Relaxed crystal structures

AgGaAl4 (R-3m), relaxed in revTPSS:
{"group": "R-3m", "cell": {"a": 2.87, "c": 41.34}, "sites": [["Ga", "3a", 0, 0, 0], ["Ag", "3b", 0, 0, 0.5], ["Al", "6c", 0, 0, 0.1117], ["Al", "6c", 0, 0, 0.3896]]}

AgAl5 (R-3m), relaxed in revTPSS:
{"group": "R-3m", "cell": {"a": 2.85, "c": 41.301}, "sites": [["Al", "3a", 0, 0, 0], ["Ag", "3b", 0, 0, 0.5], ["Al", "6c", 0, 0, 0.222], ["Al", "6c", 0, 0, 0.3893]]}
